Relaxed structures from a DFT study of CO2 adsorbed on amorphous Si3N4 with 4.3 NH2 and 4.3 NH per nm²

They can include metastable forms and reference structures, such as a clean host or a free molecule. Learned potentials proposed many of the starting structures, and made any amorphous part.

A slab (CH28N46O2Si31), relaxed in r2SCAN+rVV10 with the first 39 atoms held:
108
Lattice="10.7284 0 0 0.5929 10.8538 0 0 0 26" pbc="T T F"
H 2.188 4.547 5
H 5.754 2.33 5.18
H 10.494 4.261 5.169
H 3.997 7.335 5.398
H 6.981 8.052 5.417
H 3.483 2.948 5.589
H 6.258 10.457 5.727
H 5.228 4.859 5.786
Si 1.007 4.577 5.898
H 1.956 8.568 6.009
H 10.335 1.802 6.179
N 3.734 6.919 6.282
Si 5.192 1.868 6.478
N 3.711 2.662 6.536
N 8.811 6.255 6.483
H 2.967 10.382 6.474
N 5.474 0.144 6.553
H 8.732 0.884 6.606
H 11.187 8.916 6.608
N 0.959 6.191 6.706
Si 7.428 7.49 6.714
N 8.138 0.096 6.828
Si 4.791 5.75 6.882
Si 2.231 7.385 6.867
N 10.335 8.554 7.019
N 1.193 3.546 7.276
Si 10.277 6.88 7.401
N 3.258 10.443 7.433
Si 10.619 2.415 7.501
N 6.178 6.616 7.522
Si 6.697 0.455 7.707
N 6.376 2.136 7.84
Si 2.889 3.427 7.774
Si 9.291 9.658 7.783
Si 8.696 4.95 7.914
N 7.897 8.588 7.904
N 9.094 3.269 7.985
N 3.942 4.813 8.137
N 2.371 7.853 8.543
Si 2.263 0.795 8.617
N 0.541 1.138 8.561
Si 3.486 9.261 8.629
Si 7.495 3.03 8.838
N 9.801 5.963 8.785
N 7.274 4.741 8.891
N 3.076 2.264 9.001
N 4.98 8.628 8.998
Si 6.639 8.919 9.039
Si 6.424 6.2 9.215
N 7.102 10.531 9.342
N 9.646 10.523 9.313
Si 3.918 5.096 9.821
N 3.428 10.558 9.807
Si 10.527 0.268 9.896
Si 1.965 7.07 10.105
N 7.03 7.592 10.103
N 5.01 6.284 10.238
N 2.296 5.346 10.28
Si 10.037 5.743 10.445
N 7.785 2.461 10.458
Si 8.425 10.339 10.507
Si 3.655 2.45 10.625
N 4.639 3.794 10.601
Si 4.708 7.944 10.614
N 0.969 9.681 10.605
N 10.526 4.11 10.813
N 11.111 7.052 10.763
N 3.038 7.99 11.15
N 4.739 1.267 11.238
N 10.482 1.359 11.267
Si 9.429 2.774 11.271
Si 4.377 10.705 11.264
Si 1.455 4.258 11.389
Si 10.639 8.578 11.421
N 8.962 8.864 11.364
Si 6.446 1.773 11.547
H 5.049 4.062 11.488
N 8.727 6.022 11.509
Si 7.924 7.511 11.543
N 2.228 2.703 11.592
N 5.259 9.276 11.592
Si 2.142 9.37 11.842
N 7.384 0.388 11.893
Si 1.268 1.399 12.228
H 8.587 5.316 12.225
N 2.942 10.836 12.315
H 5.783 9.122 12.447
H 7.873 10.685 12.728
N 6.204 2.801 12.891
N 8.999 3.225 12.894
N 0.854 8.82 12.873
N 1.524 4.961 12.973
N 7.058 7.647 13.043
H 6.829 3.554 13.132
H 0.994 5.814 13.101
H 5.291 2.878 13.307
H 6.466 6.864 13.292
H 8.485 2.52 13.412
H 9.841 3.428 13.425
O 4.532 5.681 13.431
H 0.979 8.158 13.624
H 1.306 4.305 13.715
N 0.775 1.819 13.836
H 7.654 7.867 13.831
C 3.737 6.38 13.914
H 10.694 1.295 14.149
H 1.514 1.665 14.512
O 3.024 7.115 14.459

A slab (CH28N46O2Si31), relaxed in r2SCAN+rVV10 with the first 39 atoms held:
108
Lattice="10.7284 0 0 0.5929 10.8538 0 0 0 26" pbc="T T F"
H 2.188 4.547 5
H 5.754 2.33 5.18
H 10.494 4.261 5.169
H 3.997 7.335 5.398
H 6.981 8.052 5.417
H 3.483 2.948 5.589
H 6.258 10.457 5.727
H 5.228 4.859 5.786
Si 1.007 4.577 5.898
H 1.956 8.568 6.009
H 10.335 1.802 6.179
N 3.734 6.919 6.282
Si 5.192 1.868 6.478
N 3.711 2.662 6.536
N 8.811 6.255 6.483
H 2.967 10.382 6.474
N 5.474 0.144 6.553
H 8.732 0.884 6.606
H 11.187 8.916 6.608
N 0.959 6.191 6.706
Si 7.428 7.49 6.714
N 8.138 0.096 6.828
Si 4.791 5.75 6.882
Si 2.231 7.385 6.867
N 10.335 8.554 7.019
N 1.193 3.546 7.276
Si 10.277 6.88 7.401
N 3.258 10.443 7.433
Si 10.619 2.415 7.501
N 6.178 6.616 7.522
Si 6.697 0.455 7.707
N 6.376 2.136 7.84
Si 2.889 3.427 7.774
Si 9.291 9.658 7.783
Si 8.696 4.95 7.914
N 7.897 8.588 7.904
N 9.094 3.269 7.985
N 3.942 4.813 8.137
N 2.371 7.853 8.543
Si 2.262 0.795 8.615
N 0.54 1.138 8.562
Si 3.486 9.261 8.629
Si 7.495 3.03 8.837
N 9.802 5.96 8.788
N 7.275 4.741 8.893
N 3.078 2.261 8.996
N 4.979 8.627 9.001
Si 6.638 8.917 9.04
Si 6.424 6.201 9.216
N 7.103 10.531 9.343
N 9.646 10.523 9.314
Si 3.921 5.098 9.823
N 3.424 10.559 9.807
Si 10.527 0.266 9.898
Si 1.963 7.072 10.101
N 7.037 7.59 10.1
N 5.011 6.287 10.243
N 2.296 5.348 10.273
N 7.785 2.459 10.458
Si 10.034 5.744 10.451
Si 8.425 10.337 10.508
Si 3.658 2.45 10.619
N 4.638 3.794 10.596
Si 4.699 7.944 10.618
N 0.964 9.679 10.609
N 10.522 4.11 10.828
N 11.109 7.054 10.76
N 3.031 7.996 11.14
N 4.741 1.267 11.236
N 10.486 1.353 11.272
Si 9.434 2.767 11.275
Si 4.376 10.705 11.262
Si 1.46 4.261 11.384
Si 10.636 8.576 11.422
N 8.96 8.863 11.37
Si 6.449 1.77 11.535
H 5.099 4.016 11.474
N 8.729 6.028 11.521
Si 7.915 7.512 11.547
N 2.227 2.705 11.577
N 5.26 9.278 11.588
Si 2.143 9.369 11.838
N 7.384 0.386 11.898
Si 1.277 1.407 12.226
H 8.569 5.322 12.231
N 2.94 10.835 12.314
H 5.77 9.122 12.452
H 7.835 10.657 12.711
N 6.182 2.869 12.828
N 9.003 3.169 12.915
N 0.857 8.816 12.876
N 1.563 4.993 12.953
H 1.212 5.941 13.004
N 7.037 7.655 13.037
H 6.951 3.4 13.209
H 6.343 6.947 13.246
H 8.59 2.376 13.398
H 9.858 3.377 13.425
H 5.476 2.623 13.505
O 4.466 5.75 13.611
H 0.964 8.155 13.631
H 1.184 4.433 13.707
N 0.815 1.885 13.828
H 7.629 7.779 13.848
C 4.039 4.792 14.109
H 0.129 1.273 14.254
H 1.616 1.934 14.449
O 3.702 3.83 14.669

A slab (CH28N46O2Si31), relaxed in r2SCAN+rVV10 with the first 39 atoms held:
108
Lattice="10.7284 0 0 0.5929 10.8538 0 0 0 26" pbc="T T F"
H 2.188 4.547 5
H 5.754 2.33 5.18
H 10.494 4.261 5.169
H 3.997 7.335 5.398
H 6.981 8.052 5.417
H 3.483 2.948 5.589
H 6.258 10.457 5.727
H 5.228 4.859 5.786
Si 1.007 4.577 5.898
H 1.956 8.568 6.009
H 10.335 1.802 6.179
N 3.734 6.919 6.282
Si 5.192 1.868 6.478
N 3.711 2.662 6.536
N 8.811 6.255 6.483
H 2.967 10.382 6.474
N 5.474 0.144 6.553
H 8.732 0.884 6.606
H 11.187 8.916 6.608
N 0.959 6.191 6.706
Si 7.428 7.49 6.714
N 8.138 0.096 6.828
Si 4.791 5.75 6.882
Si 2.231 7.385 6.867
N 10.335 8.554 7.019
N 1.193 3.546 7.276
Si 10.277 6.88 7.401
N 3.258 10.443 7.433
Si 10.619 2.415 7.501
N 6.178 6.616 7.522
Si 6.697 0.455 7.707
N 6.376 2.136 7.84
Si 2.889 3.427 7.774
Si 9.291 9.658 7.783
Si 8.696 4.95 7.914
N 7.897 8.588 7.904
N 9.094 3.269 7.985
N 3.942 4.813 8.137
N 2.371 7.853 8.543
Si 2.261 0.795 8.615
N 0.539 1.139 8.562
Si 3.484 9.26 8.629
Si 7.495 3.03 8.84
N 9.801 5.961 8.788
N 7.275 4.743 8.894
N 3.078 2.26 8.995
N 4.978 8.623 8.992
Si 6.634 8.92 9.033
Si 6.42 6.2 9.217
N 7.101 10.531 9.344
N 9.645 10.523 9.313
Si 3.916 5.096 9.823
N 3.424 10.559 9.807
Si 10.525 0.268 9.897
Si 1.965 7.071 10.098
N 7.019 7.6 10.109
N 5.01 6.281 10.247
N 2.29 5.348 10.264
N 7.786 2.46 10.46
Si 10.043 5.743 10.451
Si 8.426 10.339 10.508
Si 3.652 2.448 10.619
N 4.63 3.792 10.598
Si 4.707 7.943 10.614
N 0.967 9.683 10.61
N 10.531 4.113 10.834
N 11.112 7.056 10.757
N 3.037 7.999 11.133
N 4.741 1.268 11.235
N 10.476 1.353 11.272
Si 9.434 2.775 11.276
Si 4.375 10.709 11.259
Si 1.471 4.264 11.397
Si 10.641 8.576 11.421
N 8.964 8.862 11.363
Si 6.446 1.774 11.543
H 5.071 4.019 11.484
N 8.731 6.027 11.515
Si 7.925 7.512 11.539
N 2.221 2.693 11.575
N 5.232 9.273 11.608
Si 2.146 9.364 11.839
N 7.373 0.381 11.896
Si 1.267 1.401 12.223
H 8.571 5.319 12.223
H 5.943 9.188 12.325
N 2.941 10.833 12.316
H 7.865 10.681 12.734
N 6.187 2.866 12.832
N 9.004 3.2 12.91
N 1.627 4.984 12.95
N 0.859 8.815 12.875
N 7.046 7.675 13.032
H 1.373 5.954 13.057
H 6.919 3.457 13.194
H 6.33 6.986 13.232
H 8.569 2.438 13.419
H 9.852 3.434 13.419
H 5.405 2.729 13.451
H 0.971 8.159 13.633
N 0.791 1.842 13.831
H 1.369 4.434 13.756
H 7.645 7.762 13.844
H 10.765 1.273 14.197
H 1.562 1.786 14.486
O 5.278 10.532 14.549
O 3.799 8.742 14.603
C 4.528 9.643 14.552

A slab (CH28N46O2Si31), relaxed in r2SCAN+rVV10 with the first 39 atoms held:
108
Lattice="10.7284 0 0 0.5929 10.8538 0 0 0 26" pbc="T T F"
H 2.188 4.547 5
H 5.754 2.33 5.18
H 10.494 4.261 5.169
H 3.997 7.335 5.398
H 6.981 8.052 5.417
H 3.483 2.948 5.589
H 6.258 10.457 5.727
H 5.228 4.859 5.786
Si 1.007 4.577 5.898
H 1.956 8.568 6.009
H 10.335 1.802 6.179
N 3.734 6.919 6.282
Si 5.192 1.868 6.478
N 3.711 2.662 6.536
N 8.811 6.255 6.483
H 2.967 10.382 6.474
N 5.474 0.144 6.553
H 8.732 0.884 6.606
H 11.187 8.916 6.608
N 0.959 6.191 6.706
Si 7.428 7.49 6.714
N 8.138 0.096 6.828
Si 4.791 5.75 6.882
Si 2.231 7.385 6.867
N 10.335 8.554 7.019
N 1.193 3.546 7.276
Si 10.277 6.88 7.401
N 3.258 10.443 7.433
Si 10.619 2.415 7.501
N 6.178 6.616 7.522
Si 6.697 0.455 7.707
N 6.376 2.136 7.84
Si 2.889 3.427 7.774
Si 9.291 9.658 7.783
Si 8.696 4.95 7.914
N 7.897 8.588 7.904
N 9.094 3.269 7.985
N 3.942 4.813 8.137
N 2.371 7.853 8.543
Si 2.26 0.794 8.614
N 0.538 1.139 8.56
Si 3.486 9.261 8.629
Si 7.495 3.029 8.84
N 9.808 5.947 8.788
N 7.278 4.744 8.902
N 3.074 2.261 8.995
N 4.981 8.626 9
Si 6.64 8.917 9.043
Si 6.422 6.204 9.216
N 7.101 10.531 9.343
N 9.643 10.523 9.316
Si 3.92 5.103 9.819
N 3.425 10.56 9.804
Si 10.525 0.271 9.899
Si 1.956 7.078 10.1
N 7.044 7.585 10.101
N 5.01 6.29 10.25
N 2.289 5.348 10.252
N 7.781 2.462 10.46
Si 10.038 5.759 10.457
Si 8.422 10.345 10.512
Si 3.655 2.453 10.614
N 4.634 3.798 10.591
Si 4.69 7.951 10.617
N 0.962 9.691 10.616
N 11.096 7.076 10.73
N 10.52 4.128 10.881
N 3.027 7.998 11.14
N 4.732 1.27 11.233
N 10.486 1.36 11.267
Si 9.421 2.758 11.294
Si 1.465 4.259 11.348
Si 4.365 10.71 11.264
Si 10.637 8.584 11.426
N 8.956 8.872 11.382
Si 6.435 1.778 11.546
H 5.078 4.022 11.476
N 2.225 2.717 11.573
N 8.766 6.056 11.569
Si 7.914 7.525 11.554
N 5.256 9.284 11.585
Si 2.135 9.368 11.849
N 7.376 0.395 11.899
H 8.443 5.27 12.124
Si 1.273 1.419 12.237
N 2.931 10.84 12.313
H 5.742 9.126 12.461
H 7.848 10.678 12.724
N 6.154 2.862 12.838
O 1.611 5.1 12.776
N 8.955 3.16 12.918
N 0.859 8.792 12.879
N 7.015 7.647 13.036
H 6.872 3.447 13.234
H 6.344 6.918 13.245
H 8.477 2.386 13.368
H 5.325 2.771 13.402
H 9.809 3.288 13.459
H 10.175 5.794 13.557
H 0.977 8.059 13.566
N 0.788 1.931 13.801
H 7.585 7.808 13.856
C 1.265 4.985 14.068
H 0.226 1.277 14.329
N 10.798 5.587 14.326
H 1.519 2.312 14.391
O 1.98 4.489 14.91
H 10.403 5.44 15.239

A slab (CH28N46O2Si31), relaxed in r2SCAN+rVV10 with the first 39 atoms held:
108
Lattice="10.7284 0 0 0.5929 10.8538 0 0 0 26" pbc="T T F"
H 2.188 4.547 5
H 5.754 2.33 5.18
H 10.494 4.261 5.169
H 3.997 7.335 5.398
H 6.981 8.052 5.417
H 3.483 2.948 5.589
H 6.258 10.457 5.727
H 5.228 4.859 5.786
Si 1.007 4.577 5.898
H 1.956 8.568 6.009
H 10.335 1.802 6.179
N 3.734 6.919 6.282
Si 5.192 1.868 6.478
N 3.711 2.662 6.536
N 8.811 6.255 6.483
H 2.967 10.382 6.474
N 5.474 0.144 6.553
H 8.732 0.884 6.606
H 11.187 8.916 6.608
N 0.959 6.191 6.706
Si 7.428 7.49 6.714
N 8.138 0.096 6.828
Si 4.791 5.75 6.882
Si 2.231 7.385 6.867
N 10.335 8.554 7.019
N 1.193 3.546 7.276
Si 10.277 6.88 7.401
N 3.258 10.443 7.433
Si 10.619 2.415 7.501
N 6.178 6.616 7.522
Si 6.697 0.455 7.707
N 6.376 2.136 7.84
Si 2.889 3.427 7.774
Si 9.291 9.658 7.783
Si 8.696 4.95 7.914
N 7.897 8.588 7.904
N 9.094 3.269 7.985
N 3.942 4.813 8.137
N 2.371 7.853 8.543
Si 2.258 0.795 8.615
N 0.535 1.135 8.56
Si 3.484 9.262 8.633
Si 7.498 3.027 8.839
N 9.805 5.957 8.789
N 7.274 4.739 8.894
N 3.074 2.261 8.996
N 4.978 8.634 9.028
Si 6.637 8.915 9.036
Si 6.414 6.192 9.208
N 7.099 10.528 9.342
N 9.64 10.516 9.321
Si 3.915 5.102 9.824
N 3.418 10.56 9.808
Si 10.522 0.265 9.9
Si 1.961 7.072 10.103
N 7.054 7.571 10.068
N 5.009 6.289 10.244
N 2.288 5.349 10.266
N 7.792 2.459 10.458
Si 10.054 5.735 10.45
Si 8.415 10.347 10.516
Si 3.654 2.448 10.619
N 4.627 3.796 10.597
Si 4.693 7.942 10.642
N 0.96 9.68 10.617
N 10.536 4.105 10.826
N 11.107 7.06 10.76
N 4.742 1.266 11.229
N 3.027 7.993 11.153
N 10.482 1.352 11.271
Si 9.437 2.768 11.273
Si 4.381 10.704 11.255
Si 1.473 4.258 11.398
Si 10.633 8.578 11.431
N 8.949 8.858 11.378
Si 6.45 1.773 11.544
H 5.074 4.024 11.479
N 8.759 6.026 11.538
Si 7.939 7.491 11.482
N 2.225 2.69 11.581
N 5.28 9.275 11.603
Si 2.141 9.369 11.845
N 7.381 0.39 11.907
Si 1.273 1.394 12.227
H 8.5 5.267 12.16
N 2.949 10.828 12.317
H 5.595 9.188 12.565
H 7.774 10.663 12.715
N 6.181 2.871 12.825
N 9.004 3.208 12.903
O 7.039 7.498 12.899
N 0.853 8.819 12.883
N 1.614 4.977 12.952
H 1.351 5.944 13.069
H 6.892 3.486 13.185
H 8.546 2.457 13.41
H 5.372 2.77 13.415
H 9.855 3.422 13.416
H 0.956 8.16 13.641
N 0.781 1.817 13.833
H 1.392 4.415 13.76
C 7.411 8.211 13.986
H 10.723 1.268 14.161
O 6.948 9.306 14.239
H 1.532 1.702 14.503
H 8.702 6.689 14.453
N 8.303 7.558 14.762
H 8.689 8.036 15.556

A slab (CH28N46O2Si31), relaxed in r2SCAN+rVV10 with the first 39 atoms held:
108
Lattice="10.7284 0 0 0.5929 10.8538 0 0 0 26" pbc="T T F"
H 2.188 4.547 5
H 5.754 2.33 5.18
H 10.494 4.261 5.169
H 3.997 7.335 5.398
H 6.981 8.052 5.417
H 3.483 2.948 5.589
H 6.258 10.457 5.727
H 5.228 4.859 5.786
Si 1.007 4.577 5.898
H 1.956 8.568 6.009
H 10.335 1.802 6.179
N 3.734 6.919 6.282
Si 5.192 1.868 6.478
N 3.711 2.662 6.536
N 8.811 6.255 6.483
H 2.967 10.382 6.474
N 5.474 0.144 6.553
H 8.732 0.884 6.606
H 11.187 8.916 6.608
N 0.959 6.191 6.706
Si 7.428 7.49 6.714
N 8.138 0.096 6.828
Si 4.791 5.75 6.882
Si 2.231 7.385 6.867
N 10.335 8.554 7.019
N 1.193 3.546 7.276
Si 10.277 6.88 7.401
N 3.258 10.443 7.433
Si 10.619 2.415 7.501
N 6.178 6.616 7.522
Si 6.697 0.455 7.707
N 6.376 2.136 7.84
Si 2.889 3.427 7.774
Si 9.291 9.658 7.783
Si 8.696 4.95 7.914
N 7.897 8.588 7.904
N 9.094 3.269 7.985
N 3.942 4.813 8.137
N 2.371 7.853 8.543
Si 2.26 0.797 8.614
N 0.538 1.141 8.562
Si 3.486 9.261 8.639
Si 7.497 3.029 8.838
N 9.804 5.95 8.787
N 7.271 4.739 8.887
N 3.079 2.264 8.997
Si 6.639 8.913 9.042
N 4.979 8.642 9.052
Si 6.42 6.196 9.21
N 7.1 10.529 9.344
N 9.644 10.525 9.315
Si 3.915 5.104 9.819
N 3.416 10.565 9.809
Si 10.521 0.277 9.901
Si 1.955 7.078 10.101
N 7.06 7.574 10.079
N 5.01 6.289 10.225
N 2.296 5.357 10.284
N 7.786 2.467 10.462
Si 10.044 5.747 10.454
Si 8.421 10.349 10.509
Si 3.651 2.449 10.621
N 4.629 3.799 10.605
N 0.958 9.7 10.628
N 11.092 7.08 10.722
Si 4.686 7.93 10.662
N 10.536 4.12 10.852
N 4.738 1.264 11.23
N 3.017 7.994 11.153
N 10.478 1.366 11.272
Si 9.43 2.781 11.286
Si 4.373 10.701 11.256
Si 1.467 4.275 11.408
Si 10.633 8.583 11.426
N 8.95 8.874 11.376
Si 6.445 1.775 11.544
H 5.044 4.078 11.485
N 8.724 6.02 11.519
Si 7.944 7.51 11.502
N 2.225 2.696 11.581
N 5.277 9.271 11.626
N 7.389 0.399 11.899
Si 2.131 9.363 11.855
Si 1.271 1.399 12.225
H 8.619 5.32 12.248
N 2.947 10.826 12.324
H 5.394 9.101 12.618
H 7.835 10.67 12.71
N 6.202 2.804 12.895
N 8.992 3.231 12.908
N 1.512 5.065 12.946
N 0.853 8.783 12.883
O 7.15 7.592 12.979
H 6.807 3.589 13.084
H 2.248 5.753 13.052
H 5.272 2.904 13.269
O 5.128 6.629 13.265
H 8.469 2.527 13.418
H 9.838 3.417 13.439
C 6.314 6.684 13.525
H 0.974 8.021 13.537
H 1.497 4.451 13.75
N 0.776 1.832 13.828
H 10.711 1.291 14.154
N 6.935 5.885 14.424
H 1.521 1.714 14.504
H 7.924 5.959 14.581
H 6.395 5.205 14.925
